Relaxed structures: I41md NbP(101) on Pnma TaVO5(010)

4 cells of NbP(101) on 1 of TaVO5(010), with [010] along [001]; the film is strained by +4.2% and +0.1% in the plane and −1.6% along its normal. The learned potential PET-MAD placed the film on the substrate, for up to three pairs of terminations. DFT then relaxed up to 6 Å on each side of the interface, with the rest of the substrate held and the rest of the film rigid, and the same atoms of each slab alone.

The interface (32 Nb, 70 O, 32 P, 14 Ta and 14 V atoms), relaxed in r2SCAN+rVV10:
162
Lattice="6.9512 0 0 0 11.8862 0 0 0 46.08" pbc="T T F"
O 3.221 6.556 7.084
O 4.533 10.276 7.408
O 5.652 4.467 7.479
O 2.182 11.522 8.107
O 0.464 2.473 8.253
O 1.055 5.395 8.399
V 6.739 4.215 8.574
Ta 2.486 6.732 8.634
V 3.51 10.287 8.597
O 2.828 8.712 8.797
Ta 1.218 0.955 9.003
O 3.629 5.9 9.91
O 6.914 0.136 10.027
O 2.548 1.634 10.062
O 5.956 4.428 10.134
O 0.973 7.409 10.077
O 4.407 10.778 10.058
O 6.76 9.559 11.326
Ta 4.676 5.321 11.385
V 0.186 7.838 11.442
Ta 5.763 11.169 11.429
O 5.639 6.988 11.485
O 4.861 1.135 11.588
V 3.408 1.961 11.579
O 3.602 3.614 11.586
O 0 0 12.799
O 2.395 1.449 12.806
O 5.871 4.494 12.792
O 3.476 5.943 12.799
O 1.08 7.392 12.806
O 4.556 10.437 12.792
Ta 1.099 0.694 14.184
O 0.178 2.422 14.184
V 6.756 4.106 14.184
O 1.269 4.99 14.184
Ta 2.377 6.637 14.184
O 3.298 8.366 14.184
V 3.67 10.049 14.184
O 2.207 10.933 14.184
O 0 0 15.569
O 2.395 1.449 15.562
O 5.871 4.494 15.576
O 3.476 5.943 15.569
O 1.08 7.392 15.562
O 4.556 10.437 15.576
O 4.744 0.953 16.954
V 3.281 1.837 16.954
O 3.654 3.521 16.954
Ta 4.574 5.25 16.954
O 5.682 6.896 16.954
V 0.195 7.781 16.954
O 6.773 9.464 16.954
Ta 5.852 11.193 16.954
O 0 0 18.338
O 2.395 1.449 18.345
O 5.871 4.494 18.331
O 3.476 5.943 18.338
O 1.08 7.392 18.345
O 4.556 10.437 18.331
Ta 1.099 0.694 19.723
O 0.178 2.422 19.723
V 6.756 4.106 19.723
O 1.269 4.99 19.723
Ta 2.377 6.637 19.723
O 3.298 8.366 19.723
V 3.67 10.049 19.723
O 2.207 10.933 19.723
O 2.441 1.397 21.116
O 5.86 4.5 21.146
O 1.045 7.351 21.103
O 4.548 10.489 21.143
O 0.098 0.018 21.175
O 3.411 5.966 21.168
O 4.955 1.087 22.384
V 3.424 1.844 22.409
Ta 4.602 5.232 22.447
V 0.083 7.806 22.411
O 6.731 9.483 22.402
Ta 5.822 11.204 22.433
O 3.615 3.533 22.453
O 5.558 6.94 22.478
O 2.744 1.31 23.936
O 0.871 7.454 23.918
O 4.611 10.651 23.942
O 5.771 4.569 23.965
O 3.434 5.798 23.978
O 0.057 11.698 23.991
O 0.448 2.48 24.786
O 3.2 8.449 24.836
Ta 1.269 0.75 24.957
Ta 2.268 6.75 24.978
V 6.758 4.028 25.228
V 3.769 10.009 25.261
O 1.081 5.244 25.56
O 2.361 11.047 25.668
O 6.065 3.839 26.867
O 4.59 9.9 26.881
O 2.861 3.939 27.05
P 4.493 1.147 27.23
P 6.216 6.996 27.304
P 0.94 1.02 27.422
P 2.785 7.034 27.417
Nb 1.142 5.113 27.789
Nb 4.418 5.101 27.823
Nb 2.832 11.212 27.82
Nb 6.036 11.206 27.887
Nb 2.776 2.508 28.551
Nb 6.165 2.473 28.607
Nb 0.953 8.257 28.618
Nb 4.535 8.415 28.61
P 0.988 10.643 29.53
P 6.238 4.786 29.623
P 2.759 4.769 29.712
P 4.448 10.71 29.69
P 1.004 1.99 30.401
P 4.469 1.976 30.433
P 2.756 7.94 30.425
P 6.201 7.929 30.452
Nb 2.712 0.156 30.943
Nb 6.23 0.162 30.935
Nb 1.006 6.134 30.949
Nb 4.494 6.125 30.956
Nb 2.738 3.328 31.747
Nb 6.218 3.342 31.726
Nb 1.006 9.302 31.724
Nb 4.477 9.286 31.754
P 2.74 5.66 32.78
P 6.216 5.66 32.78
P 1.002 11.603 32.78
P 4.478 11.603 32.78
P 1.002 2.916 33.582
P 4.478 2.916 33.582
P 2.74 8.859 33.582
P 6.216 8.859 33.582
Nb 2.742 1.097 34.078
Nb 6.218 1.097 34.078
Nb 1.004 7.04 34.078
Nb 4.48 7.04 34.078
Nb 2.742 4.268 34.895
Nb 6.218 4.268 34.895
Nb 1.004 10.211 34.895
Nb 4.48 10.211 34.895
P 1.001 0.667 35.881
P 4.477 0.667 35.881
P 2.739 6.61 35.881
P 6.215 6.61 35.881
P 1.004 3.853 36.791
P 4.48 3.853 36.791
P 2.742 9.796 36.791
P 6.217 9.796 36.791
Nb 2.74 1.97 37.262
Nb 6.216 1.97 37.262
Nb 1.002 7.913 37.262
Nb 4.478 7.913 37.262
Nb 2.742 5.297 37.886
Nb 6.218 5.297 37.886
Nb 1.004 11.24 37.886
Nb 4.48 11.24 37.886
P 0.991 1.437 39.067
P 4.466 1.437 39.067
P 2.728 7.38 39.067
P 6.204 7.38 39.067

The slab of Pnma TaVO5(010) alone (70 O, 14 Ta and 14 V atoms), relaxed in r2SCAN+rVV10:
98
Lattice="6.9512 0 0 0 11.8862 0 0 0 33.6" pbc="T T F"
O 3.221 6.556 6.973
O 4.533 10.276 7.297
O 5.652 4.467 7.368
O 2.182 11.522 7.996
O 0.464 2.473 8.142
O 1.055 5.395 8.288
V 6.739 4.215 8.463
Ta 2.486 6.732 8.523
V 3.51 10.287 8.487
O 2.828 8.712 8.686
Ta 1.218 0.955 8.892
O 3.629 5.9 9.8
O 6.914 0.136 9.916
O 4.407 10.778 9.947
O 2.548 1.634 9.951
O 5.956 4.428 10.023
O 0.973 7.409 9.966
O 6.76 9.559 11.216
Ta 4.676 5.321 11.274
V 0.186 7.838 11.331
Ta 5.763 11.169 11.318
O 5.639 6.988 11.374
O 4.861 1.135 11.477
V 3.408 1.961 11.469
O 3.602 3.614 11.475
O 0 0 12.688
O 2.395 1.449 12.695
O 5.871 4.494 12.681
O 3.476 5.943 12.688
O 1.08 7.392 12.695
O 4.556 10.437 12.681
Ta 1.099 0.694 14.073
O 0.178 2.422 14.073
V 6.756 4.106 14.073
O 1.269 4.99 14.073
Ta 2.377 6.637 14.073
O 3.298 8.366 14.073
V 3.67 10.049 14.073
O 2.207 10.933 14.073
O 0 0 15.458
O 2.395 1.449 15.451
O 5.871 4.494 15.465
O 3.476 5.943 15.458
O 1.08 7.392 15.451
O 4.556 10.437 15.465
O 4.744 0.953 16.843
V 3.281 1.837 16.843
O 3.654 3.521 16.843
Ta 4.574 5.25 16.843
O 5.682 6.896 16.843
V 0.195 7.781 16.843
O 6.773 9.464 16.843
Ta 5.852 11.193 16.843
O 0 0 18.228
O 2.395 1.449 18.235
O 5.871 4.494 18.221
O 3.476 5.943 18.228
O 1.08 7.392 18.235
O 4.556 10.437 18.221
Ta 1.099 0.694 19.613
O 0.178 2.422 19.613
V 6.756 4.106 19.613
O 1.269 4.99 19.613
Ta 2.377 6.637 19.613
O 3.298 8.366 19.613
V 3.67 10.049 19.613
O 2.207 10.933 19.613
O 2.52 1.498 20.849
O 5.834 4.496 20.947
O 3.429 5.993 21.045
O 4.556 10.53 20.985
O 0.093 0.069 21.079
O 1.173 7.509 21.077
O 5.687 6.944 22.134
O 4.91 1.221 22.193
V 3.412 1.99 22.166
O 3.529 3.661 22.23
Ta 4.66 5.308 22.431
V 0.137 7.878 22.352
O 6.655 9.563 22.383
Ta 5.755 11.252 22.369
O 2.496 1.522 23.6
O 5.88 4.273 23.574
O 4.413 10.893 23.718
O 6.931 0.027 23.828
O 3.852 6.051 23.948
O 0.743 7.507 23.874
O 1.393 5.047 24.599
O 2.934 8.72 24.706
Ta 1.256 0.875 24.798
Ta 2.349 6.794 24.895
V 6.935 4.152 24.99
V 3.566 10.255 25.145
O 0.489 2.412 25.5
O 2.261 11.468 25.693
O 6.2 4.844 26.192
O 4.628 10.1 26.294
O 2.423 6.707 26.606

The strained slab of I41md NbP(101) alone (32 Nb and 32 P atoms), relaxed in r2SCAN+rVV10:
64
Lattice="6.9512 0 0 0 11.8862 0 0 0 25.6" pbc="T T F"
P 1.068 1.053 6.948
P 4.544 1.053 6.948
P 2.806 6.996 6.948
P 6.282 6.996 6.948
Nb 1.069 5.278 7.447
Nb 4.544 5.278 7.447
Nb 2.806 11.221 7.447
Nb 6.282 11.221 7.447
Nb 2.806 2.389 8.175
Nb 6.282 2.389 8.175
Nb 1.068 8.333 8.175
Nb 4.544 8.332 8.175
P 2.806 4.715 9.163
P 6.282 4.715 9.163
P 1.068 10.659 9.163
P 4.544 10.659 9.163
P 1.068 1.989 10.014
P 4.544 1.989 10.014
P 2.806 7.932 10.014
P 6.282 7.932 10.014
Nb 2.806 0.162 10.489
Nb 6.282 0.162 10.489
Nb 1.068 6.105 10.489
Nb 4.544 6.105 10.489
Nb 2.806 3.364 11.297
Nb 6.282 3.364 11.297
Nb 1.068 9.307 11.297
Nb 4.544 9.308 11.297
P 2.806 5.676 12.343
P 6.281 5.676 12.343
P 1.068 11.619 12.343
P 4.543 11.619 12.343
P 1.068 2.932 13.145
P 4.543 2.932 13.145
P 2.806 8.875 13.145
P 6.281 8.875 13.145
Nb 2.808 1.113 13.64
Nb 6.283 1.113 13.64
Nb 1.07 7.057 13.64
Nb 4.545 7.057 13.64
Nb 2.808 4.284 14.457
Nb 6.283 4.284 14.457
Nb 1.07 10.227 14.457
Nb 4.545 10.227 14.457
P 1.067 0.683 15.443
P 4.542 0.683 15.443
P 2.804 6.626 15.443
P 6.28 6.626 15.443
P 1.07 3.87 16.354
P 4.545 3.87 16.354
P 2.808 9.813 16.354
P 6.283 9.813 16.354
Nb 2.806 1.986 16.824
Nb 6.281 1.986 16.824
Nb 1.068 7.929 16.824
Nb 4.544 7.929 16.824
Nb 2.808 5.314 17.448
Nb 6.283 5.314 17.448
Nb 1.07 11.257 17.448
Nb 4.546 11.257 17.448
P 1.056 1.454 18.629
P 4.532 1.454 18.629
P 2.794 7.397 18.629
P 6.27 7.397 18.629

The interface (32 Nb, 70 O, 32 P, 14 Ta and 14 V atoms), relaxed in r2SCAN+rVV10:
162
Lattice="6.9512 0 0 0 11.8862 0 0 0 44.8" pbc="T T F"
O 3.221 6.556 6.55
O 5.652 4.467 6.944
O 4.533 10.276 6.874
O 2.182 11.522 7.573
O 0.464 2.473 7.719
O 1.055 5.395 7.865
V 6.739 4.215 8.04
Ta 2.486 6.732 8.099
V 3.51 10.287 8.063
O 2.828 8.712 8.262
Ta 1.218 0.955 8.469
O 3.629 5.9 9.376
O 6.914 0.136 9.493
O 2.548 1.634 9.527
O 0.973 7.409 9.542
O 4.407 10.778 9.524
O 5.956 4.428 9.6
O 6.76 9.559 10.792
Ta 4.676 5.321 10.851
V 0.186 7.838 10.908
Ta 5.763 11.169 10.895
V 3.408 1.961 11.045
O 5.639 6.988 10.951
O 4.861 1.135 11.053
O 3.602 3.614 11.052
O 0 0 12.264
O 2.395 1.449 12.271
O 5.871 4.494 12.258
O 3.476 5.943 12.264
O 1.08 7.392 12.271
O 4.556 10.437 12.258
Ta 1.099 0.694 13.649
O 0.178 2.422 13.649
V 6.756 4.106 13.649
O 1.269 4.99 13.649
Ta 2.377 6.637 13.649
O 3.298 8.366 13.649
V 3.67 10.049 13.649
O 2.207 10.933 13.649
O 0 0 15.034
O 2.395 1.449 15.027
O 5.871 4.494 15.041
O 3.476 5.943 15.034
O 1.08 7.392 15.027
O 4.556 10.437 15.041
O 4.744 0.953 16.419
V 3.281 1.837 16.419
O 3.654 3.521 16.419
Ta 4.574 5.25 16.419
O 5.682 6.896 16.419
V 0.195 7.781 16.419
O 6.773 9.464 16.419
Ta 5.852 11.193 16.419
O 0 0 17.804
O 2.395 1.449 17.811
O 5.871 4.494 17.797
O 3.476 5.943 17.804
O 1.08 7.392 17.811
O 4.556 10.437 17.797
Ta 1.099 0.694 19.189
O 0.178 2.422 19.189
V 6.756 4.106 19.189
O 1.269 4.99 19.189
Ta 2.377 6.637 19.189
O 3.298 8.366 19.189
V 3.67 10.049 19.189
O 2.207 10.933 19.189
O 3.546 5.855 20.442
O 0.017 0.038 20.643
O 5.914 4.431 20.619
O 4.59 10.441 20.56
O 2.362 1.424 20.657
O 1.183 7.336 20.703
O 5.635 6.923 21.83
Ta 4.585 5.227 21.875
O 6.785 9.444 21.949
V 3.254 1.817 22.037
O 3.704 3.47 21.974
V 0.159 7.756 21.988
Ta 5.851 11.172 21.974
O 4.694 0.898 22.05
O 3.289 5.941 23.079
O 4.477 10.363 23.263
O 5.802 4.715 23.392
O 2.356 1.509 23.496
O 0.85 7.32 23.496
O 6.849 11.728 23.532
O 0.107 2.43 24.366
O 2.998 8.397 24.549
V 6.818 4.089 24.587
O 1.41 4.806 24.599
Ta 2.354 6.554 24.561
V 3.53 10.005 24.602
Ta 1.05 0.731 24.733
O 2.109 10.936 24.666
O 3.975 6.2 25.605
O 4.488 10.204 26.069
O 6.089 4.296 26.158
P 2.688 0.893 26.829
P 6.329 0.895 26.782
P 1.074 6.802 26.883
P 4.399 6.824 27.023
P 2.779 4.038 27.746
P 1.01 10.007 27.699
P 4.497 10.081 27.709
P 6.209 4.12 27.789
Nb 4.469 2.236 28.102
Nb 6.311 8.201 28.117
Nb 1.054 2.255 28.195
Nb 2.687 8.228 28.232
Nb 2.718 11.405 28.928
Nb 6.275 11.409 28.923
Nb 1.068 5.425 28.976
Nb 4.452 5.417 29.032
P 2.773 1.805 30.002
P 6.229 1.802 30
P 1.004 7.742 30.014
P 4.506 7.757 29.997
P 6.246 4.99 30.819
P 1.019 10.935 30.803
P 4.497 10.951 30.773
P 2.749 4.972 30.857
Nb 1.019 3.157 31.309
Nb 4.502 3.162 31.303
Nb 2.761 9.124 31.303
Nb 6.23 9.124 31.294
Nb 2.759 0.416 32.114
Nb 6.234 0.416 32.114
Nb 1.021 6.359 32.114
Nb 4.496 6.359 32.114
P 2.758 2.736 33.147
P 6.234 2.736 33.147
P 1.021 8.679 33.147
P 4.496 8.679 33.147
P 1.02 0.045 33.958
P 4.496 0.045 33.958
P 2.758 5.988 33.958
P 6.234 5.988 33.958
Nb 1.023 4.147 34.416
Nb 4.498 4.147 34.416
Nb 2.76 10.091 34.416
Nb 6.236 10.091 34.416
Nb 2.76 1.357 35.309
Nb 6.236 1.357 35.309
Nb 1.022 7.3 35.309
Nb 4.498 7.3 35.309
P 2.759 3.734 36.182
P 6.235 3.734 36.182
P 1.022 9.677 36.182
P 4.497 9.677 36.182
P 1.022 0.908 37.301
P 4.498 0.908 37.301
P 2.76 6.852 37.301
P 6.236 6.852 37.301
Nb 1.023 4.957 37.495
Nb 4.499 4.957 37.495
Nb 2.761 10.9 37.495
Nb 6.237 10.9 37.495
Nb 2.759 2.495 38.197
Nb 6.234 2.495 38.197
Nb 1.021 8.438 38.197
Nb 4.497 8.438 38.197

The strained slab of I41md NbP(101) alone (32 Nb and 32 P atoms), relaxed in r2SCAN+rVV10:
64
Lattice="6.9512 0 0 0 11.8862 0 0 0 25.6" pbc="T T F"
P 2.779 0.781 7.183
P 6.254 0.781 7.183
P 1.041 6.724 7.183
P 4.516 6.724 7.183
P 2.779 3.986 7.961
P 6.254 3.986 7.962
P 1.041 9.929 7.962
P 4.517 9.929 7.962
Nb 1.041 2.175 8.386
Nb 4.517 2.175 8.386
Nb 2.779 8.118 8.386
Nb 6.255 8.118 8.386
Nb 1.041 5.343 9.161
Nb 4.517 5.343 9.161
Nb 2.779 11.286 9.161
Nb 6.255 11.286 9.161
P 2.779 1.745 10.247
P 6.255 1.745 10.247
P 1.041 7.688 10.247
P 4.517 7.688 10.247
P 2.779 4.947 11.072
P 6.255 4.947 11.072
P 1.042 10.89 11.072
P 4.517 10.89 11.072
Nb 1.042 3.115 11.567
Nb 4.517 3.115 11.567
Nb 2.779 9.058 11.567
Nb 6.255 9.058 11.567
Nb 2.779 0.359 12.372
Nb 6.255 0.359 12.372
Nb 1.042 6.302 12.372
Nb 4.517 6.302 12.372
P 2.779 2.678 13.406
P 6.255 2.678 13.406
P 1.041 8.621 13.406
P 4.517 8.621 13.406
P 2.779 5.931 14.217
P 6.254 5.931 14.217
P 1.041 11.874 14.217
P 4.516 11.874 14.217
Nb 1.043 4.09 14.675
Nb 4.519 4.09 14.675
Nb 2.781 10.033 14.675
Nb 6.257 10.033 14.675
Nb 2.781 1.3 15.568
Nb 6.256 1.3 15.568
Nb 1.043 7.243 15.568
Nb 4.518 7.243 15.568
P 2.78 3.677 16.441
P 6.256 3.677 16.441
P 1.042 9.62 16.441
P 4.518 9.62 16.441
P 1.043 0.851 17.559
P 4.519 0.851 17.559
P 2.781 6.794 17.559
P 6.256 6.794 17.559
Nb 1.044 4.899 17.754
Nb 4.52 4.899 17.754
Nb 2.782 10.842 17.754
Nb 6.257 10.842 17.754
Nb 2.78 2.438 18.456
Nb 6.255 2.438 18.456
Nb 1.042 8.381 18.456
Nb 4.517 8.381 18.456
